Relaxed structures from a DFT study of the reaction B-N + H2O → B-OH + H-N of one molecule with one B-N bond in amorphous SiBCN with 8% H (modelled as Si28B24N54C8H10)

They can include metastable forms, forms that only their symmetry keeps from distorting, and reference structures, such as a clean host or a free molecule. Many lattices were held, and may come from another functional. Learned potentials proposed many of the starting structures, and made any amorphous part.

A cell of the film with the gas or its products, at a minimum along the reaction's path (24 B, 8 C, 12 H, 54 N, 1 O and 28 Si atoms), relaxed in r2SCAN+rVV10:
127
Lattice="10.8446 0.0363 -0.2325 0.0377 11.1321 0.0623 -0.2344 0.0622 10.9848" pbc="T T T"
N 6.261 0.423 0.054
H 8.776 0.926 0.166
N 4.593 4.051 0.159
N 8.06 6.811 0.165
B 2.22 7.175 0.218
N 4.087 1.234 0.387
Si 3.399 2.798 0.406
N 8.389 1.788 0.542
C 7.368 4.025 0.549
N 3.633 7.625 0.492
H 0.214 7.618 0.726
B 5.838 4.516 0.893
N 1.165 7.955 0.879
C 1.436 11.014 1.098
B 6.242 8.979 1.289
Si 5.264 0.331 1.441
Si 7.314 6.655 1.684
N 5.092 9.759 1.745
N 5.792 5.67 1.785
Si 1.222 9.367 1.93
B 8.13 4.229 1.996
N 2.7 2.585 2.059
Si 3.951 8.458 2.063
Si 7.801 1.603 2.162
Si 1.788 1.128 2.268
N 7.001 8.245 2.275
N 8.644 0.208 2.558
N 6.137 1.135 2.641
N 8.281 5.574 2.558
N 2.661 9.204 2.848
N 8.416 3.101 2.885
H 2.776 5.148 2.868
H 8.106 10.547 2.889
N -0.011 9.58 3.103
N 0.442 1.373 3.332
Si 4.931 5.705 3.265
N 4.447 7.343 3.342
Si 10.209 11.179 3.294
N 3.54 4.74 3.408
Si 3.305 3.069 3.666
B 6.755 8.295 3.709
Si 5.37 0.834 4.204
Si 7.722 5.718 4.158
B 2.79 9.881 4.171
C 3.572 0.089 4.387
B 0.694 2.235 4.481
N 4.759 2.499 4.478
N 6.092 5.059 4.474
N 7.436 7.347 4.513
N 5.757 9.016 4.504
Si 8.815 3.257 4.599
B 4.667 8.094 4.589
H 1.691 6.036 4.662
N 2.065 2.607 4.794
Si 0.049 9.187 4.833
H 0.786 4.688 4.965
N 8.922 4.944 5.035
H 10.548 6.967 5.08
C 9.999 10.818 5.051
N 10.43 2.654 5.229
N 10.092 7.872 5.236
N 7.367 2.72 5.323
Si 5.855 3.545 5.305
N 1.102 5.569 5.343
C 1.8 9.058 5.294
N 6.714 11.092 5.296
H 7.055 7.406 5.457
B 6.107 9.813 5.64
Si 2.759 1.263 5.761
N 3.962 7.941 5.795
Si 8.401 10.796 5.848
B 2.534 7.835 5.977
H 7.447 2.062 6.085
H 5.771 5.875 6.221
B 9.1 7.919 6.234
N 1.384 0.318 6.307
Si 10.555 0.915 6.349
B 8.971 5.278 6.429
B 2.017 10.112 6.399
N 8.459 9.191 6.604
B 1.467 5.687 6.726
N 5.131 3.679 6.916
N 8.765 6.625 6.941
N 8.837 0.863 6.981
O 5.378 6.033 7.101
N 2.259 6.848 7.086
N 5.897 9.365 7.057
Si -0.118 3.451 7.213
N 9.169 4.088 7.271
Si 4.352 8.734 7.292
N 3.101 9.923 7.327
C 3.387 1.722 7.53
B 4.866 2.339 7.466
B 4.702 4.9 7.524
H 5.694 0.525 7.61
N 6.026 1.487 7.662
N 1.03 4.671 7.695
N 0.299 2.015 7.929
Si 7.422 9.252 7.918
Si 7.689 1.242 8.237
B 3.259 6.679 8.176
B 8.186 6.596 8.255
Si 3.322 11.177 8.41
B 8.386 3.993 8.48
Si 1.83 1.991 8.69
C 3.611 5.203 8.691
N 4.025 7.806 8.688
N 7.974 5.309 8.928
N 7.721 7.844 8.872
N 7.514 10.684 8.931
N 8.008 2.744 9.187
Si 1.975 4.745 9.236
N 1.921 0.373 9.395
N 4.632 10.905 9.392
N 2.033 3.144 10.005
B 4.443 5.043 10.008
Si 6.188 10.394 9.966
N 5.507 6.019 10.133
Si 4.712 7.59 10.254
B 7.341 7.89 10.259
B 4.731 0.714 10.399
Si 7.145 5.509 10.373
H 0.501 6.082 10.418
N 1.523 6.077 10.358
B 1.605 0.128 10.686
B 7.723 2.857 10.662
C 6.142 8.748 10.725

A cell of the film after the reaction (24 B, 8 C, 12 H, 54 N, 1 O and 28 Si atoms), relaxed in r2SCAN+rVV10:
127
Lattice="10.8446 0.0363 -0.2325 0.0377 11.1321 0.0623 -0.2344 0.0622 10.9848" pbc="T T T"
N 6.269 0.418 0.043
H 8.781 0.935 0.157
N 4.59 4.052 0.165
N 8.058 6.814 0.161
B 2.214 7.17 0.212
N 4.098 1.236 0.376
Si 3.397 2.794 0.43
N 8.387 1.793 0.532
C 7.367 4.028 0.546
N 3.629 7.618 0.489
H 0.207 7.609 0.719
B 5.837 4.517 0.893
N 1.156 7.949 0.868
C 1.551 11 1.159
B 6.236 8.98 1.283
Si 5.271 0.329 1.426
Si 7.314 6.659 1.682
N 5.082 9.759 1.739
N 5.794 5.67 1.786
Si 1.228 9.354 1.925
B 8.132 4.234 1.991
N 2.758 2.561 2.096
Si 3.952 8.445 2.059
Si 7.811 1.607 2.154
N 6.999 8.252 2.27
Si 1.966 1.033 2.425
N 8.668 0.222 2.547
N 6.142 1.136 2.627
N 8.283 5.579 2.555
H 8.146 10.54 2.848
N 8.422 3.105 2.88
H 2.774 5.172 2.904
N 2.648 9.138 2.869
N -0.008 9.58 3.097
Si 10.198 0.06 3.223
Si 4.941 5.705 3.269
N 4.466 7.341 3.339
N 0.502 1.347 3.356
N 3.541 4.763 3.438
Si 3.314 3.093 3.682
B 6.742 8.299 3.703
Si 5.366 0.845 4.181
Si 7.724 5.72 4.156
B 2.757 9.842 4.163
C 3.481 0.126 4.281
B 0.704 2.238 4.481
N 4.763 2.497 4.49
N 6.099 5.054 4.476
N 7.419 7.349 4.509
N 5.743 9.024 4.501
Si 8.82 3.26 4.594
B 4.661 8.093 4.587
H 1.674 6.042 4.669
N 2.067 2.64 4.811
Si 0.034 9.188 4.827
H 0.754 4.703 4.966
N 8.927 4.948 5.03
C 9.989 10.821 5.042
H 10.539 6.968 5.076
N 10.43 2.651 5.229
N 10.077 7.871 5.223
N 7.376 2.721 5.322
Si 5.864 3.542 5.313
N 1.081 5.578 5.349
C 1.784 9.055 5.303
N 6.686 11.102 5.292
H 7.036 7.404 5.452
B 6.096 9.817 5.638
Si 2.734 1.285 5.765
N 3.95 7.943 5.79
Si 8.389 10.801 5.837
B 2.523 7.831 5.981
H 7.469 2.06 6.081
H 5.772 5.872 6.223
B 9.088 7.921 6.223
N 1.373 0.322 6.308
Si 10.541 0.918 6.343
B 8.971 5.281 6.425
B 2.007 10.119 6.4
N 8.446 9.194 6.59
B 1.457 5.685 6.73
N 5.13 3.68 6.919
N 8.758 6.628 6.935
N 8.823 0.866 6.972
O 5.375 6.034 7.101
N 2.255 6.843 7.087
N 5.891 9.363 7.052
Si -0.12 3.448 7.216
N 9.168 4.092 7.267
Si 4.345 8.735 7.289
N 3.105 9.936 7.312
C 3.378 1.721 7.53
B 4.859 2.34 7.468
B 4.701 4.901 7.526
H 5.685 0.526 7.615
N 6.019 1.488 7.664
N 1.028 4.667 7.698
N 0.289 2.011 7.936
Si 7.418 9.253 7.912
Si 7.682 1.244 8.233
B 8.181 6.598 8.249
B 3.254 6.675 8.177
Si 3.314 11.178 8.415
B 8.383 3.997 8.474
Si 1.815 1.982 8.712
C 3.609 5.201 8.692
N 4.017 7.807 8.684
N 7.971 5.312 8.923
N 7.718 7.846 8.867
N 7.512 10.683 8.923
N 8.003 2.748 9.18
Si 1.974 4.738 9.239
N 1.928 0.371 9.42
N 4.634 10.902 9.383
N 2.031 3.144 10.017
B 4.439 5.04 10.012
Si 6.187 10.389 9.958
N 5.504 6.018 10.132
Si 4.707 7.587 10.25
B 7.338 7.891 10.254
B 4.738 0.715 10.387
Si 7.142 5.511 10.37
H 0.497 6.082 10.404
N 1.52 6.074 10.351
B 1.671 0.136 10.737
B 7.72 2.862 10.655
C 6.137 8.746 10.721

A cell of the film with the gas or its products, at a minimum along the reaction's path (24 B, 8 C, 12 H, 54 N, 1 O and 28 Si atoms), relaxed in r2SCAN+rVV10:
127
Lattice="11.104 -0.0794 -0.009 -0.0814 11.1302 0.3757 -0.0096 0.3697 10.8631" pbc="T T T"
Si 5.891 3.831 0.33
N 5.541 5.485 0.311
N 10.841 7.2 0.27
C 2.427 7.559 0.489
N 3.829 10.129 0.48
N 9.008 8.945 0.567
N 10.752 3.325 0.773
N 2.224 4.792 0.806
B 8.065 7.8 0.754
N 10.879 10.309 1.164
H 5.401 5.824 1.271
B 2.151 6.162 1.273
Si 5.685 8.314 1.314
B 9.411 10.137 1.317
B 4.961 10.882 1.268
C 2.093 1.745 1.393
Si 3.89 2.233 1.412
Si 1.279 3.429 1.475
Si 2.9 9.039 1.595
N 8.898 0.013 1.807
Si 10.637 6.457 1.818
N 7.108 7.463 1.837
N 4.573 0.76 1.862
N 6.072 3.354 1.936
B 9.915 3.629 1.942
C 5.969 9.955 2.016
N 9.511 5.004 2.184
N 1.21 6.36 2.396
B 0.424 9.954 2.369
C 4.24 8.2 2.512
N 1.869 10.04 2.602
B 5.009 4.204 2.737
Si 2.044 0.549 2.838
N 3.846 3.367 2.772
N 9.857 7.486 2.845
Si 7.323 10.701 2.935
B 6.92 2.793 2.976
N 9.865 2.623 3.12
B 4.994 9.409 3.147
B 8.415 5.058 3.225
N 5.19 5.463 3.203
Si 9.988 0.104 3.291
N 1.103 3.4 3.289
B 0.135 2.318 3.352
B 9.541 8.769 3.396
N 0.428 0.965 3.484
N 10.612 9.674 3.501
Si 4.852 0.65 3.583
C 6.711 1.214 3.602
N 7.765 3.808 3.607
Si 7.276 7.448 3.629
Si 4.393 6.817 3.735
B 1.442 6.564 3.805
C 8.107 9.055 3.931
Si 2.725 2.949 3.98
B 9.783 6.59 3.987
N 3.146 1.216 4.083
N 8.381 6.163 4.19
N 4.812 10.087 4.442
N 2.777 6.56 4.531
N 8.882 0.112 4.641
Si 9.068 3.121 4.589
C 0.101 6.364 4.644
N 5.807 7.56 4.575
B 7.776 1.122 4.754
H 5.938 4.108 4.997
Si 0.592 4.57 5.163
B 8.07 9.955 5.161
N 2.287 3.897 5.358
Si 5.587 8.957 5.557
N 8.09 2.188 5.673
N 10.205 3.809 5.689
N 5.913 3.612 5.897
Si 2.819 5.448 5.876
H 0.721 9.192 6.143
N 7.041 9.733 6.139
B 7.283 3.211 6.314
Si 0.092 6.929 6.452
N 4.293 5.404 6.692
N 1.171 5.547 6.784
B 5.032 4.113 6.876
H 8.867 6.699 6.863
N 4.748 8.306 6.895
N 0.658 8.529 6.918
H 7 10.269 7.002
Si 9.615 4.503 7.234
N 9.732 6.244 7.16
N 7.944 4.02 7.372
H 4.058 8.892 7.369
Si 4.836 6.751 7.656
H 4.389 1.09 7.791
B 1.007 4.857 8.116
N 5.291 3.553 8.216
N 10.843 4.133 8.475
N 6.274 6.218 8.493
Si 6.742 4.506 8.553
Si 1.107 8.95 8.565
N 4.205 1.271 8.782
N 2.227 5.101 8.843
B 2.398 6.527 8.889
N 3.68 7.075 8.884
N 2.743 9.651 8.995
B 4.582 2.671 9.154
N 1.195 7.331 9.16
H 8.489 7.511 9.635
N 10.956 9.618 9.605
H 5.565 0.867 9.707
H 9.316 1.451 9.717
N 10.334 1.506 9.691
Si 10.977 3.12 9.931
Si 3.09 11.091 9.894
N 1.722 0.655 9.964
Si 3.682 8.398 9.995
N 1.569 3.053 10.077
N 7.229 3.983 10.113
Si 6.282 6.93 10.103
Si 2.755 4.294 10.231
N 5.379 8.409 10.446
Si 0.066 11.25 10.406
H 8.046 4.47 10.495
N 7.925 7.308 10.46
O 6.056 0.764 10.583
C 4.327 3.318 10.584
B 1.077 7.608 10.577
B 10.238 8.815 10.689
B 1.837 1.833 10.794
H 6.676 11.225 10.871

A cell of the film with the gas or its products, at a minimum along the reaction's path (24 B, 8 C, 12 H, 54 N, 1 O and 28 Si atoms), relaxed in r2SCAN+rVV10:
127
Lattice="11.104 -0.0794 -0.009 -0.0814 11.1302 0.3757 -0.0096 0.3697 10.8631" pbc="T T T"
Si 5.896 3.861 0.349
N 5.564 5.519 0.329
N 10.861 7.209 0.283
C 2.448 7.559 0.502
N 3.81 10.175 0.529
N 9.048 8.966 0.588
N 10.738 3.327 0.778
N 2.223 4.801 0.813
B 8.084 7.848 0.751
N 10.898 10.358 1.167
H 5.446 5.856 1.293
B 2.162 6.165 1.29
Si 5.698 8.36 1.296
B 9.424 10.181 1.31
C 2.097 1.746 1.405
Si 3.876 2.277 1.425
Si 1.271 3.427 1.461
B 4.78 10.833 1.451
Si 2.891 9.033 1.621
N 8.906 0.056 1.801
Si 10.65 6.476 1.834
N 7.115 7.516 1.83
N 4.575 0.817 1.9
C 5.97 10.031 1.94
N 6.077 3.377 1.953
B 9.916 3.643 1.955
N 9.525 5.023 2.199
N 1.225 6.377 2.414
B 0.425 9.982 2.372
C 4.269 8.227 2.518
N 1.872 10.046 2.628
N 3.852 3.39 2.795
B 5.017 4.226 2.752
Si 2.038 0.563 2.863
N 9.871 7.512 2.854
Si 7.324 10.747 2.91
B 6.93 2.828 2.993
N 9.868 2.64 3.135
B 4.996 9.454 3.135
B 8.43 5.087 3.24
N 5.201 5.49 3.202
Si 9.985 0.136 3.291
N 1.111 3.414 3.278
B 0.141 2.34 3.365
B 9.535 8.801 3.384
N 0.431 0.985 3.506
N 10.605 9.705 3.494
Si 4.876 0.701 3.631
C 6.724 1.251 3.614
N 7.776 3.84 3.623
Si 7.283 7.482 3.626
Si 4.413 6.841 3.749
B 1.456 6.586 3.821
C 8.097 9.098 3.911
Si 2.718 2.972 3.987
B 9.795 6.626 4.001
N 3.15 1.234 4.102
N 8.391 6.2 4.197
N 4.854 10.118 4.428
N 2.796 6.581 4.543
N 8.89 0.135 4.643
Si 9.075 3.145 4.604
N 5.823 7.574 4.588
C 0.113 6.399 4.662
B 7.789 1.139 4.771
H 5.942 4.087 5.023
Si 0.594 4.608 5.194
B 8.07 9.982 5.161
N 2.281 3.918 5.364
Si 5.619 8.975 5.568
N 8.107 2.208 5.685
N 10.207 3.842 5.701
N 5.919 3.597 5.925
Si 2.835 5.462 5.885
N 7.051 9.768 6.145
H 0.74 9.22 6.168
B 7.295 3.213 6.34
Si 0.105 6.959 6.472
N 4.309 5.402 6.703
N 1.178 5.567 6.796
B 5.043 4.105 6.907
H 8.879 6.736 6.894
N 4.763 8.311 6.893
N 0.688 8.553 6.939
H 7.028 10.247 7.052
Si 9.619 4.53 7.247
N 9.743 6.273 7.178
N 7.955 4.036 7.391
H 4.108 8.913 7.396
Si 4.855 6.756 7.655
H 4.452 1.091 7.84
B 1.011 4.868 8.126
N 5.312 3.558 8.248
N 10.847 4.15 8.484
N 6.288 6.226 8.505
Si 6.755 4.51 8.574
Si 1.136 8.969 8.587
N 4.235 1.282 8.821
N 2.235 5.105 8.847
H 6.257 0.36 8.885
B 2.41 6.529 8.892
N 3.693 7.073 8.882
N 2.779 9.667 9.03
O 6.795 10.791 8.998
B 4.626 2.645 9.196
N 1.217 7.343 9.172
H 6.47 10.002 9.476
H 9.334 1.418 9.55
H 8.496 7.565 9.628
N 10.988 9.629 9.624
N 10.344 1.513 9.661
Si 10.966 3.124 9.933
Si 3.129 11.128 9.912
N 1.742 0.677 9.956
Si 3.684 8.389 9.988
N 1.56 3.075 10.11
N 7.234 3.992 10.138
Si 6.299 6.951 10.105
Si 2.762 4.303 10.237
N 5.383 8.438 10.432
Si 0.083 11.273 10.399
H 8.065 4.449 10.524
N 7.932 7.364 10.453
C 4.335 3.344 10.607
B 1.093 7.612 10.59
B 10.265 8.832 10.706
B 1.844 1.842 10.802

A cell of the film after the reaction (24 B, 8 C, 12 H, 54 N, 1 O and 28 Si atoms), relaxed in r2SCAN+rVV10:
127
Lattice="11.104 -0.0794 -0.009 -0.0814 11.1302 0.3757 -0.0096 0.3697 10.8631" pbc="T T T"
N 10.821 7.19 0.247
Si 5.905 3.826 0.32
N 5.543 5.481 0.312
H 4.646 10.121 0.349
C 2.396 7.525 0.465
N 9.009 8.943 0.57
N 10.762 3.293 0.775
N 2.221 4.771 0.796
B 8.076 7.798 0.755
B 5.676 0.251 1.099
B 2.131 6.136 1.245
N 10.882 10.303 1.158
H 5.391 5.83 1.264
Si 5.729 8.348 1.29
B 9.419 10.124 1.324
C 2.138 1.731 1.388
Si 3.909 2.29 1.411
Si 1.292 3.406 1.461
Si 2.864 8.979 1.568
Si 10.63 6.442 1.796
N 7.119 7.495 1.849
N 4.663 0.849 1.883
N 6.077 3.366 1.943
B 9.922 3.61 1.939
C 6.032 10.021 1.995
N 9.507 4.986 2.167
N 8.848 11.117 2.221
B 0.441 9.95 2.35
N 1.202 6.341 2.378
C 4.277 8.253 2.475
N 1.896 10.048 2.557
B 5.027 4.233 2.736
Si 2.052 0.551 2.832
N 3.847 3.416 2.778
N 9.861 7.47 2.833
B 6.925 2.789 2.98
Si 7.397 10.64 3.014
N 9.877 2.613 3.127
B 4.987 9.491 3.099
B 8.417 5.04 3.213
N 5.219 5.499 3.183
Si 10.021 0.075 3.312
N 1.118 3.382 3.269
B 0.148 2.31 3.352
B 9.579 8.744 3.408
N 0.447 0.954 3.49
N 10.656 9.65 3.506
Si 4.855 0.677 3.624
C 6.726 1.203 3.628
N 7.776 3.792 3.61
Si 7.28 7.434 3.637
Si 4.405 6.845 3.713
B 1.439 6.545 3.785
Si 2.73 2.97 3.97
B 9.784 6.564 3.97
C 8.148 9.019 3.977
N 3.157 1.23 4.071
N 8.382 6.143 4.178
N 4.803 10.103 4.42
N 2.784 6.563 4.502
Si 9.078 3.112 4.595
C 0.098 6.336 4.625
N 5.809 7.574 4.567
N 8.895 0.095 4.652
B 7.791 1.117 4.775
H 5.941 4.12 5.005
Si 0.595 4.57 5.188
B 8.086 9.937 5.197
N 2.288 3.906 5.352
Si 5.569 8.963 5.546
N 8.101 2.182 5.687
N 10.214 3.791 5.7
N 5.914 3.616 5.9
Si 2.829 5.46 5.865
H 0.647 9.175 6.086
N 7.019 9.748 6.137
B 7.284 3.21 6.32
Si 0.059 6.916 6.426
N 4.29 5.408 6.706
N 1.166 5.554 6.775
B 5.035 4.111 6.891
H 8.842 6.674 6.868
N 4.722 8.315 6.875
N 0.555 8.525 6.868
H 6.958 10.294 6.994
N 9.714 6.224 7.147
Si 9.615 4.488 7.241
H 4.006 8.888 7.329
N 7.945 4.015 7.375
H 4.414 1.124 7.733
Si 4.821 6.77 7.669
B 1.013 4.878 8.119
N 5.309 3.537 8.222
N 10.852 4.137 8.478
N 6.266 6.224 8.49
Si 1.04 8.948 8.498
Si 6.742 4.508 8.555
N 4.104 1.3 8.691
N 2.232 5.131 8.844
N 2.628 9.675 8.805
B 2.4 6.565 8.886
N 3.671 7.137 8.895
N 1.166 7.341 9.124
B 4.592 2.62 9.151
H 9.319 1.46 9.564
N 10.914 9.616 9.585
N 10.332 1.504 9.665
H 8.502 7.477 9.652
Si 2.993 11.12 9.668
Si 10.985 3.112 9.924
N 1.704 0.642 9.975
Si 3.665 8.508 10.007
N 1.579 3.047 10.075
N 7.26 4.025 10.115
Si 6.28 6.927 10.104
Si 2.767 4.297 10.213
N 5.398 8.405 10.443
Si 0.045 11.241 10.391
H 6.938 0.681 10.48
H 8.038 4.577 10.492
N 7.931 7.29 10.475
B 1.051 7.6 10.542
C 4.33 3.328 10.569
B 10.219 8.809 10.67
B 1.859 1.824 10.786
O 6.224 1.217 10.852
N 3.677 10.217 11.024

A cell of the film with the gas or its products, at a minimum along the reaction's path (24 B, 8 C, 12 H, 54 N, 1 O and 28 Si atoms), relaxed in r2SCAN+rVV10:
127
Lattice="10.8707 -0.2289 -0.0519 -0.2231 10.5665 0.1916 -0.0563 0.1841 11.2328" pbc="T T T"
H 7.173 0.139 0.103
H 8.928 4.271 0.091
N 10.846 0.006 0.339
Si 5.032 7.094 0.434
N 2.271 1.051 0.613
N 3.345 4.313 0.619
H 2.598 3.639 0.72
Si 8.512 2.131 0.799
N 9.225 3.68 0.869
B 0.885 1.218 0.964
N 6.725 7.354 0.973
N 8.745 8.892 1.061
B 9.394 10.222 1.178
Si 5.707 2.995 1.521
N 3.905 6.816 1.625
N 9.03 0.74 1.704
N 6.993 1.941 1.661
N 4.208 10.141 1.691
Si 3.303 0.838 1.96
N 0.614 2.116 2.032
Si 3.956 5.113 2.055
B 9.341 4.277 2.189
Si 7.12 5.955 2.206
Si 7.604 8.442 2.322
N 4.359 2.187 2.495
C 5.823 4.614 2.457
N 8.722 5.491 2.563
Si 7.654 0.82 2.751
N 6.781 9.796 2.887
B 0.518 3.152 3.032
B 0.67 1.091 3.118
H 0.952 7.634 3.117
Si 5.078 9.664 3.118
N 10.091 3.551 3.198
Si 3.243 7.161 3.154
N 2.855 5.417 3.349
C 2.092 0.493 3.404
N 1.82 8.048 3.453
C 7.379 7.195 3.613
N 4.563 8.179 3.788
N 10.503 0.87 4.062
B 8.51 6.102 4.107
N 5.241 0.229 4.185
Si 4.781 1.841 4.191
N 7.942 1.769 4.184
B 2.36 1.863 4.293
Si 9.544 2.353 4.287
C 1.515 3.121 4.285
Si 6.241 4.5 4.417
B 2.32 4.539 4.549
H 0.435 5.762 4.524
Si 1.629 9.411 4.459
Si 5.858 7.403 4.618
N 5.253 5.837 4.884
N 9.732 6.599 4.933
N 7.838 4.992 4.978
O 1.13 5.442 5.142
N -0.006 9.462 5.104
B 0.136 0.312 5.242
N 3.428 1.769 5.279
C 5.806 2.886 5.279
H 5.099 10.333 5.286
B 7.134 2.012 5.398
H 9.966 5.772 5.492
N 3.319 4.492 5.637
B 0.69 2.542 5.659
B 4.07 5.738 5.671
N 10.198 2.81 5.829
H 1.297 6.19 5.767
Si 10.183 7.946 5.936
N 2.572 9.383 5.907
N 6.125 8.069 6.242
Si 2.873 0.469 6.27
C 1.004 1.097 6.38
B 7.941 5.134 6.45
Si 4.336 3.46 6.485
N 7.787 1.437 6.573
B 7.517 7.706 6.601
N 8.682 8.579 6.726
C 3.726 6.774 6.756
N 0.722 7.572 6.959
Si 2.45 8.044 7.029
Si 9.126 2.528 7.099
B 5.07 7.511 7.065
N 7.68 6.385 7.206
N 8.153 3.954 7.304
N 5.264 4.682 7.448
N 3.975 0.228 7.584
H 0.502 6.834 7.636
B 7.243 1.138 7.872
N 3.588 2.779 7.94
Si 0.381 0.75 8.14
B 4.32 5.731 8.078
Si 6.645 3.972 8.161
Si 8.617 9.262 8.339
Si 4.598 1.524 8.538
N 9.967 1.732 8.473
N 5.226 7.154 8.538
N 8.037 0.158 8.618
C 6.315 2.155 8.633
N 2.979 8.617 8.634
N 10.23 9.608 8.716
B 2.79 10.082 8.688
Si 7.006 6.661 8.802
B 2.983 3.688 8.911
H 0.006 9.071 8.934
N 1.859 0.314 9.048
N 3.425 5.056 9.202
B 8.811 1.245 9.29
B 4.203 8.113 9.256
N 7.005 5.093 9.511
N 7.819 8.077 9.474
N 2.082 2.981 9.782
N 4.214 0.878 10.128
B 6.757 2.43 10.115
Si 2.538 1.365 10.21
N 8.12 1.99 10.374
H 1.559 3.527 10.458
B 6.037 4.774 10.531
B 3.775 5.099 10.618
N 4.492 8.536 10.605
N 5.069 5.772 10.932
N 5.952 3.395 10.985
Si 7.467 8.713 11.065
N 6.404 10.076 11.172
H 0.136 10.29 11.215
Si 4.704 10.16 11.256

A cell of the film with the gas or its products, at a minimum along the reaction's path (24 B, 8 C, 12 H, 54 N, 1 O and 28 Si atoms), relaxed in r2SCAN+rVV10:
127
Lattice="10.8707 -0.2289 -0.0519 -0.2231 10.5665 0.1916 -0.0563 0.1841 11.2328" pbc="T T T"
H 7.171 0.158 0.092
H 8.954 4.282 0.063
N 10.841 0.03 0.325
Si 5.025 7.121 0.433
N 2.268 1.052 0.609
N 3.341 4.328 0.608
H 2.589 3.658 0.701
Si 8.514 2.147 0.786
N 9.232 3.692 0.849
B 0.884 1.234 0.955
N 6.719 7.38 0.974
N 8.742 8.914 1.05
B 9.393 10.241 1.169
Si 5.711 3.016 1.513
N 3.891 6.84 1.627
N 9.035 0.761 1.701
N 6.996 1.963 1.655
N 4.21 10.159 1.686
Si 3.303 0.854 1.954
N 0.627 2.141 2.023
Si 3.96 5.14 2.021
B 9.341 4.293 2.168
Si 7.124 5.979 2.203
Si 7.609 8.462 2.318
N 4.36 2.207 2.489
C 5.818 4.638 2.451
N 8.722 5.503 2.543
Si 7.657 0.84 2.742
N 6.785 9.817 2.883
B 0.51 3.182 3.014
B 0.673 1.118 3.11
Si 5.084 9.684 3.111
N 10.078 3.56 3.18
Si 3.252 7.188 3.168
N 2.85 5.414 3.343
H 0.947 7.563 3.261
C 2.091 0.519 3.402
N 1.821 8.044 3.485
C 7.396 7.213 3.614
N 4.579 8.196 3.78
N 10.521 0.921 4.065
B 8.551 6.115 4.091
N 5.235 0.242 4.184
N 7.933 1.787 4.179
Si 4.783 1.854 4.18
B 2.354 1.883 4.303
Si 9.53 2.381 4.276
C 1.517 3.181 4.278
B 2.531 4.411 4.409
Si 6.261 4.525 4.409
Si 1.624 9.429 4.468
Si 5.874 7.424 4.615
N 9.788 6.642 4.842
N 5.254 5.856 4.869
H 10.461 5.876 4.931
N 7.86 5.003 4.964
N -0.004 9.504 5.108
B 0.143 0.34 5.244
N 3.429 1.801 5.274
C 5.795 2.915 5.266
H 5.08 10.342 5.284
B 7.124 2.031 5.393
N 3.295 4.533 5.614
B 0.687 2.551 5.665
B 4.075 5.784 5.657
N 10.19 2.83 5.822
Si 10.219 7.93 5.911
N 2.584 9.415 5.903
N 6.126 8.083 6.24
Si 2.879 0.49 6.271
C 1.012 1.127 6.38
B 7.979 5.153 6.434
Si 4.345 3.479 6.492
N 7.772 1.451 6.564
B 7.525 7.715 6.586
C 3.726 6.795 6.746
N 8.689 8.579 6.69
H 0.291 4.511 6.818
H 1.809 4.821 6.758
N 0.716 7.622 6.951
Si 2.418 8.048 7.004
Si 9.115 2.53 7.097
B 5.069 7.527 7.06
N 7.68 6.393 7.191
N 8.162 3.967 7.294
N 5.263 4.701 7.428
O 1.037 4.803 7.371
H 0.603 6.679 7.354
N 3.979 0.254 7.584
B 7.231 1.15 7.865
N 3.572 2.804 7.924
Si 0.381 0.762 8.139
Si 6.651 3.993 8.146
B 4.327 5.752 8.08
Si 8.62 9.271 8.302
Si 4.59 1.553 8.537
N 9.958 1.735 8.464
N 5.223 7.159 8.532
N 8.027 0.165 8.601
C 6.31 2.179 8.623
N 2.987 8.633 8.611
N 10.229 9.619 8.691
B 2.79 10.091 8.675
Si 7.011 6.678 8.787
H -0.003 9.057 8.821
B 2.957 3.713 8.901
N 1.863 0.326 9.042
N 3.446 5.065 9.201
B 4.195 8.129 9.245
B 8.8 1.248 9.278
N 6.994 5.111 9.497
N 7.814 8.095 9.458
N 2.087 2.992 9.79
N 4.217 0.91 10.13
B 6.754 2.45 10.106
Si 2.536 1.38 10.207
N 8.114 1.996 10.365
H 1.524 3.536 10.434
B 6.036 4.795 10.526
B 3.78 5.114 10.608
N 4.486 8.556 10.598
N 5.07 5.792 10.947
N 5.956 3.417 10.981
Si 7.466 8.731 11.052
N 6.401 10.094 11.163
Si 4.702 10.181 11.245
H 0.129 10.313 11.2
